Relaxed structures from a DFT study of the asymmetric 25.9° tilt grain boundary about [111], (-9 16 -7)/(-1 1 0) in fcc Rh

They can include metastable forms and reference structures, such as a clean host or a free molecule. Learned potentials proposed many of the starting structures, and made any amorphous part.

A form of the boundary (Rh339), relaxed in r2SCAN:
339
Lattice="6.5829 0 -0.0049 -2.1943 21.6389 0.0178 -0.1719 0.7584 33.3354" pbc="T T T"
Rh 0 0 0
Rh 2.187 12.161 0.065
Rh 0.016 2.695 0.234
Rh 2.188 14.862 0.222
Rh 2.182 17.533 0.415
Rh 0.007 5.386 0.464
Rh 0.011 8.073 0.633
Rh 2.183 20.245 0.644
Rh -0.003 10.757 0.763
Rh 4.401 1.291 0.901
Rh -0.012 13.475 0.892
Rh -0.007 16.147 1.097
Rh 4.409 3.971 1.153
Rh 4.401 6.661 1.326
Rh -0.005 18.824 1.301
Rh 4.392 9.361 1.485
Rh 0.002 21.518 1.538
Rh 4.381 12.046 1.617
Rh 2.213 2.564 1.782
Rh 4.381 14.747 1.775
Rh 4.387 17.411 1.944
Rh 2.207 5.251 1.993
Rh 2.207 7.973 2.171
Rh 4.385 20.121 2.187
Rh 2.195 10.657 2.328
Rh 0.015 1.181 2.432
Rh 2.192 13.36 2.465
Rh 2.194 16.027 2.648
Rh 0.01 3.822 2.677
Rh 2.178 18.69 2.803
Rh 0.015 6.574 2.862
Rh 0.005 9.257 3.019
Rh 0.002 11.973 3.102
Rh 2.191 21.43 3.075
Rh 0.001 14.654 3.323
Rh 4.414 2.461 3.388
Rh -0.001 17.331 3.523
Rh 4.413 5.132 3.565
Rh -0.014 19.977 3.721
Rh 4.398 7.861 3.765
Rh 4.378 10.552 3.871
Rh 2.213 1.092 4.011
Rh 4.372 13.235 3.991
Rh 2.226 3.693 4.18
Rh 4.393 15.932 4.205
Rh 4.37 18.527 4.299
Rh 2.213 6.479 4.372
Rh 2.184 9.16 4.64
Rh 4.366 21.353 4.587
Rh 2.199 11.886 4.699
Rh 2.181 14.541 4.889
Rh 0.011 2.36 5.035
Rh 0.066 5.024 4.965
Rh 2.211 17.234 5.098
Rh 2.22 19.844 5.113
Rh 0.005 7.774 5.334
Rh -0.001 10.535 5.308
Rh -0.023 13.11 5.463
Rh 4.366 1.001 5.653
Rh -0.016 15.933 5.754
Rh 4.499 6.327 5.963
Rh 4.321 9.067 6.139
Rh 0.022 21.176 6.064
Rh 4.405 11.796 6.331
Rh 4.42 14.417 6.317
Rh 2.402 4.848 6.398
Rh 0.366 18.519 6.505
Rh -1.973 19.66 6.469
Rh 4.622 3.439 6.696
Rh 2.17 2.174 6.834
Rh 2.24 7.39 6.843
Rh 4.41 17.13 6.826
Rh 2.093 10.735 7.017
Rh -0.024 0.568 7.141
Rh 2.225 15.785 7.273
Rh -0.038 5.12 7.396
Rh 2.179 20.572 7.447
Rh -0.109 9.422 7.49
Rh 0.25 14.218 7.643
Rh 2.632 13.178 7.865
Rh 4.275 1.314 8.438
Rh -0.122 11.872 8.438
Rh -0.099 2.766 8.521
Rh 4.216 5.816 8.493
Rh -0.06 16.681 8.479
Rh 2.14 18.161 8.493
Rh 4.287 10.373 8.562
Rh -0.106 21.311 8.614
Rh 2.044 4.2 8.73
Rh -0.081 7.277 8.663
Rh 4.355 15.118 8.703
Rh 2.098 8.869 8.787
Rh 4.25 19.739 8.811
Rh 2.099 11.269 9.827
Rh 6.464 0.446 9.911
Rh 2.101 1.935 9.916
Rh 4.282 3.501 9.894
Rh 4.296 12.749 9.871
Rh 2.103 15.842 9.923
Rh 4.326 17.41 9.888
Rh -0.077 18.963 9.884
Rh -0.125 5.016 10.013
Rh 2.108 6.533 9.962
Rh 4.295 8.08 9.953
Rh -0.097 9.66 10.018
Rh 2.071 20.516 9.997
Rh -0.119 14.295 10.057
Rh 2.1 13.529 11.237
Rh 4.28 1.191 11.257
Rh -0.098 2.694 11.292
Rh 2.091 4.241 11.326
Rh 4.287 5.8 11.275
Rh -0.098 7.332 11.332
Rh 2.102 8.885 11.344
Rh 4.28 10.436 11.257
Rh -0.094 11.988 11.255
Rh 4.28 15.071 11.302
Rh -0.084 16.64 11.25
Rh 2.112 18.167 11.254
Rh 4.305 19.718 11.348
Rh -0.11 21.278 11.283
Rh 6.47 0.399 12.637
Rh 2.094 1.932 12.64
Rh 4.29 3.482 12.62
Rh 2.092 11.219 12.607
Rh 4.293 12.746 12.611
Rh 2.104 15.853 12.606
Rh 4.298 17.395 12.626
Rh -0.091 18.934 12.625
Rh 2.089 20.483 12.643
Rh -0.102 5.026 12.671
Rh 2.097 6.57 12.661
Rh 4.29 8.119 12.651
Rh -0.102 9.674 12.658
Rh -0.09 14.305 12.651
Rh 4.283 1.165 13.974
Rh -0.099 2.708 13.975
Rh 2.099 4.254 13.998
Rh 4.29 5.8 13.989
Rh -0.103 7.348 14
Rh 2.092 8.901 14.002
Rh 4.285 10.443 13.969
Rh -0.094 11.988 13.971
Rh 2.104 13.527 13.952
Rh 4.292 15.074 13.976
Rh -0.098 16.617 13.967
Rh 2.098 18.166 13.964
Rh 4.291 19.715 14.001
Rh -0.101 21.256 13.985
Rh 6.484 0.39 15.325
Rh 2.096 1.933 15.321
Rh 4.288 3.485 15.317
Rh -0.1 5.029 15.338
Rh 2.093 6.577 15.332
Rh 4.288 8.125 15.319
Rh -0.099 9.669 15.341
Rh 2.097 11.208 15.318
Rh 4.296 12.754 15.303
Rh -0.095 14.307 15.328
Rh 2.096 15.85 15.31
Rh 4.29 17.39 15.311
Rh -0.095 18.936 15.311
Rh 2.096 20.486 15.327
Rh 2.098 13.527 16.635
Rh 4.289 1.169 16.66
Rh -0.102 2.713 16.657
Rh 2.093 4.256 16.681
Rh 4.288 5.8 16.674
Rh -0.1 7.349 16.678
Rh 2.094 8.895 16.699
Rh 4.29 10.437 16.67
Rh -0.098 11.985 16.665
Rh 4.292 15.073 16.656
Rh -0.096 16.622 16.661
Rh 2.099 18.166 16.653
Rh 4.293 19.709 16.678
Rh -0.097 21.254 16.674
Rh 2.096 1.936 18.007
Rh 4.287 3.486 18.024
Rh -0.098 5.032 18.024
Rh 2.096 6.572 18.025
Rh 4.287 8.115 18.006
Rh -0.104 9.668 18.032
Rh 2.095 11.214 18.017
Rh 4.291 12.753 17.993
Rh -0.096 14.297 18.015
Rh 2.098 15.845 18.002
Rh 4.291 17.393 17.997
Rh -0.096 18.937 18.018
Rh 2.096 20.489 18.014
Rh 4.291 22.033 18.005
Rh 4.293 1.166 19.349
Rh -0.099 2.707 19.333
Rh 2.1 13.521 19.333
Rh 4.295 15.074 19.335
Rh -0.099 16.622 19.345
Rh 2.092 18.168 19.337
Rh 2.094 4.257 19.371
Rh 4.29 5.805 19.368
Rh -0.1 7.348 19.358
Rh 2.088 8.895 19.382
Rh 4.285 10.434 19.363
Rh -0.094 11.979 19.366
Rh 4.291 19.714 19.36
Rh -0.091 21.258 19.361
Rh 2.103 1.939 20.692
Rh 4.283 3.488 20.71
Rh -0.106 5.027 20.709
Rh 2.088 6.569 20.728
Rh 4.282 8.117 20.684
Rh -0.101 9.676 20.723
Rh 2.099 11.203 20.727
Rh 4.294 12.748 20.677
Rh -0.098 14.303 20.684
Rh 2.094 15.852 20.673
Rh 4.293 17.397 20.664
Rh -0.098 18.94 20.715
Rh 2.098 20.49 20.695
Rh -2.278 22.023 20.698
Rh -0.113 2.704 21.987
Rh -0.088 7.351 22.033
Rh 2.09 13.538 21.991
Rh 4.289 15.09 22.002
Rh 2.1 18.182 22.009
Rh 4.29 19.728 22.043
Rh 4.302 1.144 22.051
Rh 2.08 4.255 22.081
Rh 4.276 5.782 22.084
Rh 2.092 8.893 22.098
Rh 4.286 10.434 22.079
Rh -0.088 11.986 22.078
Rh -0.096 16.622 22.059
Rh -0.088 21.231 22.078
Rh 2.121 1.906 23.338
Rh 4.311 8.127 23.277
Rh 4.289 12.762 23.317
Rh 4.317 17.406 23.322
Rh -0.134 5.012 23.447
Rh 2.088 6.58 23.411
Rh -0.103 14.342 23.382
Rh 2.084 15.889 23.373
Rh -0.091 18.922 23.441
Rh 2.091 20.488 23.419
Rh -2.272 21.976 23.424
Rh 4.269 3.459 23.45
Rh -0.104 9.673 23.464
Rh 2.093 11.153 23.508
Rh -0.058 2.683 24.524
Rh 2.094 13.553 24.548
Rh -0.163 7.304 24.632
Rh 2.148 18.222 24.605
Rh 4.298 1.111 24.721
Rh 4.273 15.145 24.672
Rh 2.052 4.261 24.842
Rh -0.095 12.049 24.773
Rh -0.024 16.606 24.841
Rh 4.291 19.656 24.814
Rh 4.252 5.741 24.856
Rh 4.314 10.55 24.897
Rh -0.083 21.108 24.897
Rh 1.56 9.244 25.47
Rh 3.942 8.204 25.692
Rh 4.301 13 25.845
Rh 2.013 1.85 25.888
Rh 4.23 17.302 25.938
Rh 1.967 6.637 26.061
Rh 4.216 21.854 26.194
Rh 2.098 11.687 26.317
Rh -0.218 5.292 26.509
Rh 1.952 15.032 26.491
Rh 2.022 20.248 26.501
Rh -0.43 18.983 26.639
Rh 3.825 3.903 26.83
Rh 6.165 2.762 26.865
Rh 1.79 17.574 26.937
Rh -0.228 8.005 27.018
Rh -0.213 10.626 27.004
Rh -0.13 13.356 27.196
Rh 4.17 1.246 27.27
Rh -0.308 16.095 27.371
Rh 4.207 6.489 27.58
Rh -0.174 21.421 27.682
Rh 4.215 9.312 27.872
Rh 4.193 11.888 28.027
Rh 4.187 14.649 28.001
Rh 1.972 2.578 28.221
Rh 1.98 5.188 28.237
Rh 4.181 20.062 28.299
Rh 2.011 7.881 28.446
Rh 4.126 17.398 28.37
Rh 1.992 10.536 28.636
Rh -0.174 1.069 28.747
Rh 2.008 13.262 28.695
Rh -0.178 3.895 29.035
Rh 1.979 15.943 28.963
Rh -0.201 6.49 29.13
Rh 1.966 18.73 29.155
Rh -0.18 9.187 29.344
Rh 1.979 21.33 29.324
Rh -0.186 11.87 29.463
Rh 4.206 2.445 29.613
Rh -0.206 14.561 29.57
Rh 4.193 5.091 29.812
Rh -0.221 17.291 29.77
Rh -0.222 19.961 29.947
Rh 4.191 7.768 30.012
Rh 4.19 10.449 30.233
Rh 2.001 0.992 30.26
Rh 4.187 13.165 30.315
Rh 2.014 3.732 30.531
Rh 4.176 15.848 30.472
Rh 1.998 6.395 30.687
Rh 4.182 18.6 30.657
Rh 2 9.062 30.869
Rh 4.177 21.241 30.903
Rh 1.996 11.766 31.006
Rh -0.193 2.301 31.148
Rh 1.985 14.449 31.164
Rh 1.985 17.172 31.342
Rh -0.196 5.011 31.39
Rh -0.19 7.675 31.56
Rh 1.979 19.858 31.553
Rh -0.189 10.376 31.717
Rh 4.19 0.904 31.797
Rh -0.2 13.061 31.85
Rh 4.197 3.598 32.034
Rh -0.209 15.761 32.009
Rh 4.199 6.275 32.238
Rh -0.218 18.452 32.182
Rh 4.204 8.947 32.443
Rh -0.209 21.131 32.434
Rh 4.195 11.665 32.571
Rh 2.009 2.177 32.691
Rh 4.181 14.349 32.701
Rh 2.01 4.889 32.92
Rh 4.185 17.036 32.87
Rh 2.003 7.56 33.113
Rh 4.176 19.727 33.1
Rh 2.005 10.261 33.27
